Relaxed structures from a DFT study of these cases:
- an O vacancy with added F near the interface of La-doped HfO2/SiO2 on Si(001)
- an O vacancy near the interface of La-doped HfO2/SiO2 on Si(001)

They can include metastable forms and reference structures, such as a clean host or a free molecule. Learned potentials proposed many of the starting structures, and made any amorphous part.

A periodic cell (H4Hf29La4O127Si122, charge +1, net moment 1 μB), relaxed in r2SCAN:
286
Lattice="10.8885 0 0 0 10.8885 0 -0.2157 0.2866 38.3443" pbc="T T T"
Si 7.336 1.507 0.148
Si 6.43 6.609 0.325
Si 3.553 9.482 0.281
Si 9.242 3.973 0.464
Si 4.298 4.356 0.495
Si 1.638 7.019 0.452
Si 9.94 10.041 0.488
Si 0.684 0.961 0.604
Si 5.521 2.632 1.492
Si 5.318 8.331 1.515
Si 10.871 8.213 1.646
Si 8.01 5.511 1.706
Si 2.5 0.041 1.768
Si 8.245 0.094 1.789
Si 10.755 2.784 1.812
Si 2.772 5.524 1.84
Si 4.035 1.418 2.935
Si 6.722 4.058 3.038
Si 9.443 6.879 2.989
Si 6.729 9.599 2.957
Si 1.317 4.146 3.074
Si 4.082 6.981 3.096
Si 9.442 1.485 3.241
Si 1.255 9.534 3.162
Si 5.366 0.061 4.348
Si 2.699 2.769 4.382
Si 5.399 5.505 4.387
Si 10.808 5.523 4.386
Si 8.085 8.236 4.358
Si 10.817 0.057 4.495
Si 8.051 2.818 4.523
Si 2.667 8.23 4.49
Si 1.338 1.42 5.794
Si 6.687 1.407 5.796
Si 4.016 4.16 5.754
Si 9.47 4.182 5.8
Si 1.28 6.853 5.793
Si 6.772 6.854 5.76
Si 4.04 9.614 5.787
Si 9.426 9.576 5.782
Si 5.351 2.798 7.144
Si 10.835 2.795 7.13
Si 2.65 5.49 7.135
Si 5.396 8.222 7.119
Si 10.812 8.235 7.139
Si 8.08 10.938 7.136
Si 2.686 0.065 7.168
Si 8.121 5.529 7.168
Si 4.013 1.443 8.531
Si 9.454 1.421 8.48
Si 1.3 4.141 8.509
Si 6.74 4.146 8.502
Si 4.024 6.86 8.483
Si 9.476 6.889 8.526
Si 1.303 9.584 8.511
Si 6.741 9.583 8.505
Si -0.047 0.094 9.851
Si 5.406 0.085 9.859
Si 2.634 2.78 9.886
Si 8.075 2.753 9.861
Si -0.043 5.52 9.86
Si 5.381 5.511 9.865
Si 2.667 8.202 9.867
Si 8.102 8.239 9.873
Si 4.016 4.13 11.217
Si 9.472 4.124 11.154
Si 6.75 6.868 11.234
Si 4.047 9.602 11.177
Si 9.464 9.636 11.189
Si 1.287 1.439 11.279
Si 6.714 1.428 11.301
Si 1.326 6.833 11.267
Si 8.112 5.426 12.52
Si -0.061 8.276 12.515
Si 10.779 2.837 12.609
Si 2.683 5.418 12.64
Si 5.399 8.279 12.564
Si 2.721 10.946 12.564
Si 8.143 10.969 12.618
Si 5.287 2.785 12.665
Si 9.494 6.826 13.783
Si 4.064 6.87 13.885
Si 1.318 9.625 13.877
Si 9.442 1.494 14.015
Si 6.723 4.145 13.954
Si 6.779 9.612 13.975
Si 3.925 1.41 14.109
Si 1.304 4.054 14.08
Si 0.331 0.454 15.112
Si 7.946 7.917 15.124
Si 2.491 8.037 15.143
Si 0.237 5.84 15.155
Si 5.647 5.789 15.234
Si 5.635 0.301 15.313
Si 2.002 2.162 15.422
Si 7.807 2.601 15.363
O 1.357 6.949 15.613
O 6.804 6.884 15.704
O 6.717 1.444 15.81
O 8.876 8.386 16.401
H 5.035 5.231 16.468
O 3.187 8.568 16.531
H -0.063 10.853 16.452
O 10.474 5.426 16.603
O 8.307 3.351 16.747
O 5.053 10.483 16.677
O 2.059 2.333 17.102
Si 3.815 9.759 17.404
O 2.658 10.797 17.777
Si 8.921 8.329 17.993
Si 8.198 3.955 18.234
Si 10.556 5.662 18.172
Si 1.931 1.246 18.322
O 7.268 5.282 18.326
O 9.421 9.761 18.511
O 9.938 7.143 18.597
O 7.462 7.951 18.574
O 0.377 0.844 18.655
O 9.652 4.466 18.809
O 1.159 5.613 18.804
O 4.375 9.125 18.798
O 7.603 2.821 19.202
O 5.245 6.646 19.17
Si 6.872 6.572 19.223
Si 10.321 10.705 19.472
O 2.592 1.714 19.727
Si 4.334 7.829 19.781
O 5.832 0.953 19.952
Si 2.083 5.787 20.114
O 2.849 7.219 20.081
O 3.235 4.667 20.216
O 0.357 9.586 20.265
Si 6.634 2.278 20.362
O 9.411 0.591 20.529
O 5.616 3.523 20.741
O 7.414 6.548 20.752
O 2.936 9.894 20.878
O 5.174 8.448 21.054
Hf 4.818 10.587 21.103
O 0.577 3.072 21.308
Si 4.311 4.271 21.366
O 1.002 5.659 21.391
La 9.986 7.511 21.472
Si 1.47 9.786 21.478
O 8.487 9.186 21.64
Hf 2.159 1.936 21.66
O 7.509 2.109 21.733
Si -0.032 4.408 21.889
O 5.015 5.507 22.145
Hf 8.405 0.274 22.199
O 1.141 0.291 22.259
O 3.966 0.965 22.33
O 3.449 3.42 22.433
Hf 6.834 8.264 22.352
O 1.134 8.523 22.383
O 6.344 10.39 22.438
La 7.357 4.531 22.678
O 7.949 6.777 23.116
O 10.341 4.271 23.407
O 9.69 0.493 23.619
O 2.715 6.808 23.567
O 10.26 7.476 23.756
O 5.344 8.1 23.836
O 1.942 2.037 23.939
Hf 4.525 6.348 23.937
O 5.743 2.757 24.037
Hf 4 1.829 24.201
O 7.595 9.104 24.319
Hf 1.229 7.813 24.382
O 6.311 5.255 24.545
Hf 0.544 0.777 24.607
O 1.421 9.85 24.899
Hf 8.684 7.505 24.987
O 4.213 10.858 24.968
Hf 5.866 9.733 25.23
O 0.903 5.896 25.263
Hf 10.655 4.269 25.489
O 9.028 5.534 25.606
O 10.358 2.175 25.693
Hf 5.938 3.749 25.837
O 4.183 5.736 25.836
O 4.192 2.677 26.171
O 2.242 7.85 26.262
O 9.857 8.476 26.271
O 7.646 2.972 26.353
O 4.764 8.658 26.511
O 1.865 0.851 26.607
Hf 2.758 9.821 26.551
O 6.67 10.859 26.644
O 1.476 3.941 26.783
Hf 2.306 5.856 26.767
O 7.414 7.432 26.819
Hf 9.107 1.978 27.406
O 6.322 5.069 27.402
Hf 5.377 6.88 27.356
O 9.846 4.09 27.478
Hf 8.307 5.499 27.564
O 9.643 10.916 27.707
Hf 3.136 1.964 27.789
O 4.029 10.88 27.902
Hf 8.966 8.822 28
O 3.78 5.946 28.262
O 1.037 6.11 28.346
O 1.669 9.556 28.357
Hf 6.102 0.353 28.516
O 9.234 6.845 28.695
O 10.687 2.135 28.776
Hf 0.627 4.037 28.79
O 7.569 1.804 28.898
O 4.982 2.12 29.014
O 2.475 3.384 29.118
O 7.388 9.642 29.053
Hf 0.302 11.055 29.152
O 5.741 7.265 29.273
O 8.057 4.647 29.424
O 2.222 0.914 29.516
O 10.306 9.176 29.488
Hf 1.103 7.716 29.669
O 3.17 8.011 29.738
Hf 3.194 10.027 29.951
Hf 6.691 3.316 30.123
O 5.201 10.222 30.123
Hf 4.093 6.186 30.224
O 5.096 4.454 30.471
O -0.078 4.648 30.631
Hf 6.435 8.657 30.643
O 2.126 5.826 30.791
Hf 9.062 5.902 30.836
O 8.058 7.612 30.894
O 10.689 7.159 31.023
La 3.563 2.348 31.118
O 1.485 9.249 31.142
O -0.106 0.538 31.152
O 6.09 2.016 31.616
O 1.165 2.914 31.716
O 5.058 7.459 31.718
O 7.825 4.278 31.833
Si 1.32 4.698 31.77
O 3.301 10.912 31.828
La 9.731 8.973 31.999
Si 0.034 1.803 32.164
O 9.42 2.353 32.258
O 7.216 9.607 32.445
O 2.942 4.345 32.467
O 9.241 6.539 32.931
Si 8.462 3.39 33.045
Hf 2.258 9.714 33.049
O 0.648 5.241 33.126
Si 6.002 1.975 33.246
Si 4.59 7.452 33.295
O 3.058 7.941 33.33
O 4.791 3.05 33.561
O 0.507 1.346 33.666
Si 3.946 4.466 33.739
O 4.768 5.878 33.715
O 5.73 0.471 33.773
O 0.277 9.745 33.841
O 7.356 2.558 33.879
Si 10.138 5.603 33.872
Si 6.446 9.878 33.865
O 9.317 4.218 34.112
O 5.467 8.58 34.071
O 3.038 10.66 34.599
Si 0.023 11.102 34.758
O 3.193 4.446 35.132
O 9.398 0.543 35.225
O 7.372 9.906 35.201
O 10.505 6.182 35.322
Si 2.606 0.407 36.001
O 2.741 2.023 35.992
O 0.981 11.009 36.054
Si 8.23 10.833 36.228
Si 2.488 3.583 36.294
O 0.939 4.063 36.332
Si 0.088 5.413 36.667
O 7.239 0.99 37.014
O 3.457 10.639 37.222
O 9.046 9.976 37.342
H 6.86 7.415 37.436
O 9.68 4.996 37.513
O 0.961 6.489 37.47
H 0.838 1.801 37.636
O 3.192 3.95 37.676
O 8.024 3.118 38.196
O 5.102 5.76 38.191
O 2.412 8.478 38.221

A periodic cell (H4Hf29La4O127Si122, charge +1, net moment 1 μB), relaxed in r2SCAN:
286
Lattice="10.8885 0 0 0 10.8885 0 -0.2157 0.2866 38.3443" pbc="T T T"
Si 7.34 1.516 0.144
Si 6.417 6.62 0.326
Si 3.554 9.492 0.291
Si 9.242 3.985 0.462
Si 4.29 4.367 0.512
Si 1.637 7.032 0.458
Si 9.94 10.053 0.501
Si 0.678 0.978 0.605
Si 5.522 2.646 1.498
Si 5.313 8.343 1.523
Si 8.006 5.527 1.701
Si 10.871 8.227 1.655
Si 2.496 0.059 1.769
Si 8.241 0.11 1.794
Si 10.749 2.801 1.817
Si 2.768 5.543 1.854
Si 4.027 1.439 2.938
Si 6.718 4.08 3.04
Si 9.433 6.899 2.99
Si 6.721 9.62 2.961
Si 1.306 4.167 3.08
Si 4.074 7.003 3.107
Si 9.432 1.507 3.246
Si 1.25 9.557 3.167
Si 5.357 0.083 4.351
Si 2.69 2.792 4.385
Si 5.393 5.526 4.392
Si 10.797 5.546 4.389
Si 8.076 8.258 4.36
Si 10.808 0.08 4.499
Si 8.043 2.841 4.528
Si 2.659 8.256 4.499
Si 1.328 1.447 5.798
Si 6.675 1.431 5.799
Si 4.005 4.185 5.757
Si 9.459 4.209 5.805
Si 1.267 6.878 5.797
Si 6.761 6.88 5.764
Si 4.031 9.642 5.794
Si 9.414 9.601 5.784
Si 8.067 0.075 7.138
Si 5.337 2.824 7.146
Si 10.824 2.824 7.134
Si 2.637 5.516 7.138
Si 5.386 8.249 7.125
Si 10.798 8.262 7.143
Si 2.676 0.094 7.173
Si 8.11 5.557 7.172
Si 3.998 1.474 8.539
Si 9.439 1.451 8.479
Si 1.287 4.171 8.516
Si 6.724 4.176 8.501
Si 4.008 6.891 8.485
Si 9.46 6.921 8.532
Si 1.288 9.615 8.51
Si 6.727 9.613 8.514
Si 10.829 0.129 9.848
Si 5.388 0.116 9.866
Si 2.619 2.811 9.897
Si 8.057 2.783 9.857
Si 5.364 5.54 9.863
Si 10.832 5.554 9.864
Si 2.651 8.237 9.867
Si 8.088 8.272 9.883
Si 9.452 4.155 11.148
Si 4.002 4.166 11.224
Si 6.725 6.899 11.234
Si 4.022 9.638 11.185
Si 9.455 9.678 11.19
Si 1.266 1.468 11.288
Si 6.697 1.464 11.302
Si 1.311 6.874 11.268
Si 8.09 5.455 12.511
Si -0.068 8.325 12.518
Si 8.132 0.123 12.616
Si 10.754 2.872 12.608
Si 2.668 5.461 12.641
Si 5.371 8.308 12.565
Si 2.696 10.978 12.583
Si 5.27 2.819 12.672
Si 9.47 6.87 13.753
Si 4.035 6.912 13.904
Si 1.301 9.661 13.915
Si 9.419 1.538 14.026
Si 6.706 4.182 13.957
Si 6.762 9.648 13.952
Si 3.897 1.454 14.121
Si 1.28 4.101 14.065
Si 0.309 0.508 15.127
Si 0.198 5.882 15.128
Si 7.923 7.952 15.101
Si 5.628 5.825 15.233
Si 2.465 8.062 15.192
Si 5.618 0.327 15.29
Si 1.966 2.226 15.424
Si 7.775 2.637 15.377
O 1.318 6.976 15.64
O 6.784 6.925 15.696
O 6.69 1.468 15.801
O 8.867 8.417 16.366
H 5.024 5.261 16.468
O 10.365 5.444 16.536
H -0.081 10.947 16.483
O 3.169 8.576 16.596
O 5.065 10.469 16.647
O 8.228 3.364 16.788
O 1.974 2.432 17.103
Si 3.788 9.838 17.38
O 2.638 10.913 17.625
Si 8.933 8.379 17.957
Si 10.493 5.687 18.102
Si 1.949 1.321 18.31
Si 8.13 4.023 18.251
O 7.236 5.38 18.293
O 9.48 9.808 18.422
O 1.133 5.665 18.637
O 9.9 7.162 18.556
O 7.47 8.058 18.564
O 0.451 0.836 18.775
O 9.603 4.512 18.79
O 4.279 9.338 18.869
O 5.206 6.826 18.993
Si 6.82 6.685 19.153
O 7.469 2.967 19.268
Si 10.34 10.664 19.486
O 2.706 1.771 19.663
Si 4.288 7.933 19.699
O 5.816 0.906 19.872
O 3.368 4.817 19.882
Si 2.131 5.855 19.874
O 2.786 7.343 19.903
O 0.312 9.484 20.273
Si 6.534 2.252 20.362
O 9.395 0.54 20.517
O 7.235 6.622 20.719
O 5.398 3.383 20.807
O 5.027 8.486 21.05
O 2.747 10.237 21
Hf 4.796 10.624 21.077
Si 4.145 4.32 21.21
O 1.22 5.562 21.228
O 0.678 2.887 21.389
La 9.879 7.188 21.52
Si 1.329 9.664 21.545
Hf 2.137 1.53 21.596
O 7.418 2.039 21.709
O 8.488 9.097 21.663
O 2.911 3.701 22.15
O 4.843 5.472 22.103
Hf 8.369 0.205 22.166
Si 1.222 4.178 22.15
O 4.056 1.152 22.301
Hf 6.79 8.231 22.312
O 1.249 8.339 22.389
O 6.316 10.359 22.36
O 0.861 11.007 22.368
La 7.246 4.504 22.537
O 7.866 6.722 23.094
O 0.522 4.348 23.563
O 9.531 0.474 23.684
O 10.227 7.425 23.743
O 1.997 1.845 23.832
O 2.591 6.541 23.798
O 5.252 8.061 23.806
O 5.572 2.723 24.017
Hf 4.488 6.287 23.96
O 7.546 9.007 24.297
Hf 3.95 1.655 24.354
Hf 0.455 0.708 24.534
O 6.254 5.196 24.485
Hf 1.168 7.775 24.461
Hf 8.646 7.402 24.958
O 1.334 9.819 24.95
O 4.208 10.679 24.971
Hf 5.894 9.606 25.293
Hf -0.132 4.286 25.475
O 8.98 5.398 25.517
O 0.673 6.108 25.62
O 10.405 2.167 25.659
Hf 5.958 3.691 25.796
O 4.229 5.695 25.893
O 4.247 2.598 26.228
O 9.808 8.448 26.218
O 7.65 2.863 26.296
O 2.333 7.868 26.259
O 1.989 0.866 26.556
O 4.824 8.579 26.599
Hf 2.78 9.814 26.572
O 6.67 10.825 26.638
O 1.529 3.97 26.745
Hf 2.336 5.886 26.793
O 7.43 7.351 26.801
Hf 9.148 1.948 27.363
O 6.368 4.977 27.398
Hf 5.414 6.788 27.39
O 9.877 4.051 27.481
Hf 8.348 5.44 27.54
O 9.683 10.886 27.697
Hf 3.182 1.926 27.844
O 4.064 10.834 27.934
Hf 9.002 8.778 27.984
O 3.796 5.916 28.307
O 1.107 6.086 28.414
O 1.694 9.546 28.371
Hf 6.148 0.318 28.521
O 9.273 6.801 28.666
O -0.153 2.101 28.754
Hf 0.653 4.02 28.789
O 7.604 1.782 28.884
O 7.413 9.591 29.026
O 5.013 2.08 29.052
O 2.494 3.362 29.127
Hf 0.317 11.03 29.179
O 5.786 7.194 29.309
O 8.076 4.628 29.422
O 2.243 0.885 29.538
O 10.329 9.142 29.487
Hf 1.134 7.703 29.698
O 3.202 7.993 29.772
Hf 3.237 10.005 29.964
Hf 6.712 3.288 30.118
O 5.248 10.193 30.138
Hf 4.12 6.158 30.262
O 5.112 4.418 30.497
O -0.044 4.619 30.626
Hf 6.466 8.616 30.642
Hf 9.088 5.873 30.829
O 2.167 5.802 30.851
O 8.104 7.592 30.877
O -0.171 7.127 31.034
O -0.105 0.52 31.168
La 3.589 2.328 31.152
O 1.501 9.242 31.161
O 6.123 1.996 31.626
O 1.186 2.886 31.724
O 5.09 7.445 31.74
O 7.851 4.261 31.834
Si 1.341 4.667 31.793
O 3.339 10.887 31.841
La 9.754 8.939 32.016
Si 0.052 1.783 32.18
O 9.448 2.35 32.283
O 2.946 4.295 32.52
O 7.246 9.565 32.456
O 9.253 6.528 32.93
Si 8.478 3.382 33.059
O 0.644 5.204 33.138
Hf 2.283 9.7 33.064
Si 6.031 1.951 33.255
Si 4.616 7.434 33.313
O 3.085 7.929 33.35
O 4.819 3.024 33.576
O 0.533 1.323 33.678
O 4.789 5.856 33.718
O 5.76 0.445 33.772
Si 3.974 4.44 33.768
O 7.38 2.539 33.892
Si 10.141 5.594 33.88
O 0.299 9.724 33.859
Si 6.474 9.851 33.872
O 9.309 4.221 34.137
O 5.493 8.558 34.094
O 3.055 10.665 34.608
Si 0.043 11.082 34.771
O 9.419 0.533 35.234
O 3.257 4.437 35.18
O 7.396 9.893 35.21
O 10.513 6.192 35.322
Si 2.62 0.406 36.012
O 2.745 2.023 36.012
O 0.998 10.995 36.071
Si 8.244 10.831 36.234
Si 2.499 3.583 36.315
O 0.955 4.078 36.316
Si 0.098 5.421 36.666
O 7.252 0.995 37.012
O 3.477 10.642 37.231
H 6.838 7.428 37.433
O 9.051 9.978 37.357
O 9.691 4.998 37.511
O 0.966 6.497 37.477
H 0.815 1.815 37.632
O 3.163 3.947 37.718
O 8.022 3.132 38.194
O 5.087 5.771 38.194
O 2.409 8.492 38.228

A periodic cell (H4Hf29La4O127Si122, charge +2), relaxed in r2SCAN:
286
Lattice="10.8885 0 0 0 10.8885 0 -0.2157 0.2866 38.3443" pbc="T T T"
Si 7.34 1.5 0.117
Si 6.429 6.614 0.302
Si 3.549 9.486 0.254
Si 9.245 3.979 0.442
Si 1.631 7.013 0.432
Si 4.284 4.36 0.477
Si 9.926 10.041 0.466
Si 0.675 0.967 0.572
Si 5.517 2.633 1.491
Si 5.312 8.331 1.511
Si 10.862 8.219 1.641
Si 2.49 0.049 1.75
Si 8.007 5.516 1.696
Si 8.235 0.092 1.789
Si 10.752 2.782 1.803
Si 2.763 5.527 1.846
Si 4.027 1.417 2.918
Si 6.72 9.598 2.946
Si 6.721 4.059 3.018
Si 9.438 6.88 2.977
Si 1.31 4.144 3.063
Si 4.078 6.982 3.084
Si 1.254 9.538 3.141
Si 9.436 1.486 3.223
Si 5.356 0.061 4.345
Si 2.693 2.765 4.379
Si 5.397 5.502 4.388
Si 10.8 5.523 4.383
Si 8.08 8.238 4.357
Si 10.813 0.055 4.494
Si 8.045 2.817 4.521
Si 2.66 8.233 4.487
Si 4.01 4.157 5.744
Si 1.33 1.421 5.785
Si 6.679 1.407 5.784
Si 9.46 4.182 5.792
Si 1.274 6.854 5.781
Si 6.765 6.856 5.752
Si 4.03 9.615 5.779
Si 9.421 9.577 5.773
Si 5.343 2.796 7.146
Si 10.825 2.794 7.133
Si 2.643 5.491 7.134
Si 5.387 8.223 7.123
Si 10.806 8.233 7.143
Si 8.072 10.939 7.137
Si 2.676 0.064 7.172
Si 8.111 5.528 7.171
Si 4.005 1.441 8.527
Si 9.445 1.419 8.476
Si 1.292 4.142 8.501
Si 6.731 4.143 8.498
Si 4.015 6.859 8.479
Si 9.468 6.887 8.521
Si 1.295 9.582 8.508
Si 6.733 9.584 8.5
Si 5.397 0.082 9.866
Si 10.83 0.09 9.859
Si 2.624 2.781 9.888
Si 8.067 2.753 9.871
Si -0.051 5.517 9.866
Si 5.369 5.506 9.872
Si 2.66 8.201 9.876
Si 8.093 8.238 9.877
Si 4.005 4.124 11.217
Si 9.466 4.121 11.157
Si 6.741 6.866 11.228
Si 4.038 9.601 11.18
Si 9.451 9.633 11.189
Si 1.276 1.44 11.274
Si 6.704 1.426 11.302
Si 1.318 6.828 11.266
Si 8.099 5.423 12.529
Si 10.811 8.267 12.524
Si 10.771 2.835 12.621
Si 5.394 8.275 12.572
Si 2.71 10.949 12.569
Si 8.134 10.966 12.632
Si 5.271 2.779 12.679
Si 2.675 5.412 12.653
Si 9.483 6.816 13.789
Si 4.058 6.866 13.883
Si 1.298 9.63 13.865
Si 9.433 1.492 14.021
Si 6.706 4.143 13.951
Si 6.774 9.604 13.978
Si 3.908 1.407 14.117
Si 1.3 4.045 14.085
Si 0.314 0.443 15.129
Si 2.482 8.049 15.136
Si 0.229 5.835 15.177
Si 7.945 7.911 15.15
Si 5.625 0.289 15.329
Si 5.632 5.784 15.252
Si 7.793 2.606 15.377
Si 1.985 2.155 15.456
O 1.351 6.955 15.573
O 6.791 6.879 15.689
O 6.706 1.439 15.785
O 8.886 8.371 16.401
H 5.019 5.223 16.479
O 3.17 8.601 16.497
H 10.79 10.82 16.452
O 10.493 5.417 16.614
O 8.281 3.371 16.732
O 5.053 10.467 16.674
O 2.044 2.342 17.11
Si 3.804 9.761 17.42
O 2.666 10.828 17.752
Si 8.921 8.314 18.011
Si 8.174 3.949 18.247
Si 10.558 5.637 18.201
O 7.257 5.282 18.327
Si 1.918 1.25 18.352
O 7.448 7.94 18.542
O 9.428 9.75 18.498
O 0.361 0.831 18.615
O 9.929 7.12 18.589
O 9.644 4.429 18.782
O 1.158 5.591 18.82
O 4.352 9.088 18.774
O 7.562 2.791 19.164
O 5.233 6.645 19.17
Si 6.857 6.576 19.233
Si 10.325 10.694 19.475
O 2.565 1.715 19.747
Si 4.32 7.823 19.805
O 5.809 0.938 19.958
O 2.842 7.201 20.091
O 3.223 4.648 20.24
Si 2.065 5.77 20.16
O 0.383 9.587 20.241
Si 6.615 2.264 20.361
O 9.413 0.587 20.518
O 5.611 3.517 20.733
O 7.41 6.567 20.748
O 2.956 9.859 20.872
O 5.187 8.457 21.047
Hf 4.81 10.599 21.154
O 0.55 3.121 21.297
Si 4.32 4.274 21.381
O 0.993 5.67 21.416
La 9.998 7.48 21.505
Si 1.482 9.795 21.47
O 8.484 9.192 21.629
Hf 2.11 2.006 21.694
O 7.511 2.099 21.712
Si 10.722 4.434 21.88
O 5.034 5.522 22.126
O 1.148 0.311 22.221
Hf 8.411 0.271 22.202
O 3.936 0.976 22.339
Hf 6.847 8.265 22.355
O 1.13 8.549 22.394
O 3.476 3.435 22.472
O 6.342 10.396 22.482
La 7.408 4.538 22.654
O 7.961 6.783 23.12
O 10.401 4.182 23.461
O 9.699 0.496 23.615
O 2.736 6.829 23.566
O 10.278 7.466 23.775
O 5.359 8.1 23.838
O 1.931 2.043 23.942
Hf 4.542 6.347 23.927
O 5.77 2.707 24.058
Hf 4.003 1.834 24.207
O 7.615 9.105 24.325
Hf 1.248 7.822 24.385
O 6.32 5.234 24.529
Hf 0.539 0.785 24.62
O 1.427 9.861 24.906
Hf 8.697 7.503 24.995
O 4.202 10.858 24.973
Hf 5.881 9.753 25.211
O 0.925 5.901 25.273
Hf 10.681 4.267 25.487
O 9.047 5.532 25.607
O 10.368 2.161 25.724
Hf 5.958 3.741 25.828
O 4.201 5.756 25.833
O 4.197 2.691 26.175
O 2.264 7.861 26.266
O 9.87 8.477 26.279
O 7.672 3.003 26.388
O 4.794 8.676 26.508
Hf 2.78 9.832 26.54
O 1.872 0.856 26.622
O 6.673 10.887 26.627
O 1.51 3.936 26.799
Hf 2.325 5.861 26.763
O 7.433 7.421 26.825
Hf 5.393 6.888 27.342
Hf 9.129 1.984 27.422
O 6.322 5.071 27.398
O 9.869 4.089 27.493
Hf 8.311 5.477 27.551
O 9.657 10.915 27.721
Hf 3.138 1.98 27.786
O 4.038 10.892 27.909
Hf 8.981 8.811 28.003
O 3.795 5.955 28.261
O 1.056 6.115 28.349
O 1.689 9.557 28.365
Hf 6.116 0.358 28.503
O 9.239 6.824 28.702
O 10.707 2.137 28.794
Hf 0.644 4.044 28.792
O 7.581 1.795 28.913
O 5.001 2.13 29.019
O 7.393 9.636 29.033
O 2.492 3.388 29.136
Hf 0.319 11.055 29.148
O 5.752 7.264 29.27
O 8.059 4.636 29.422
O 2.235 0.919 29.528
O 10.323 9.171 29.49
Hf 1.121 7.719 29.661
O 3.183 8.017 29.759
Hf 3.217 10.034 29.936
Hf 6.693 3.309 30.115
O 5.219 10.229 30.119
Hf 4.11 6.183 30.215
O 5.1 4.451 30.489
O -0.067 4.647 30.641
Hf 6.444 8.655 30.622
O 2.147 5.815 30.799
Hf 9.071 5.906 30.808
O 8.074 7.624 30.891
O 10.705 7.156 31.014
La 3.574 2.352 31.111
O -0.092 0.536 31.162
O 1.487 9.249 31.152
O 6.097 2.022 31.628
O 1.178 2.916 31.73
O 5.078 7.455 31.721
O 7.839 4.287 31.834
Si 1.329 4.699 31.772
O 3.325 10.9 31.829
La 9.746 8.976 31.972
Si 0.046 1.805 32.165
O 9.435 2.356 32.276
O 7.224 9.617 32.44
O 2.948 4.339 32.493
O 9.25 6.56 32.925
Si 8.473 3.402 33.044
Hf 2.267 9.702 33.021
O 0.661 5.245 33.135
Si 6.017 1.984 33.253
Si 4.605 7.453 33.289
O 3.071 7.938 33.336
O 4.81 3.056 33.595
O 0.519 1.352 33.677
Si 3.966 4.472 33.742
O 4.784 5.885 33.735
O 5.748 0.481 33.794
Si 6.448 9.881 33.846
O 7.373 2.565 33.89
Si 10.142 5.617 33.851
O 0.288 9.74 33.853
O 9.321 4.236 34.119
O 5.474 8.585 34.076
O 3.054 10.663 34.59
Si 0.043 11.097 34.749
O 3.221 4.457 35.153
O 7.376 9.897 35.197
O 9.422 0.543 35.25
O 10.51 6.193 35.315
Si 2.616 0.406 35.975
O 2.757 2.022 36.02
O 0.994 11.012 36.064
Si 8.236 10.821 36.2
Si 2.494 3.583 36.277
O 0.941 4.054 36.33
Si 0.091 5.407 36.634
O 7.251 0.983 37.011
O 3.466 10.639 37.217
O 9.022 9.96 37.348
H 6.851 7.421 37.413
O 9.687 4.998 37.507
O 0.962 6.47 37.474
H 0.817 1.819 37.611
O 3.163 3.951 37.691
O 8.015 3.123 38.209
O 5.097 5.763 38.198
O 2.412 8.473 38.232
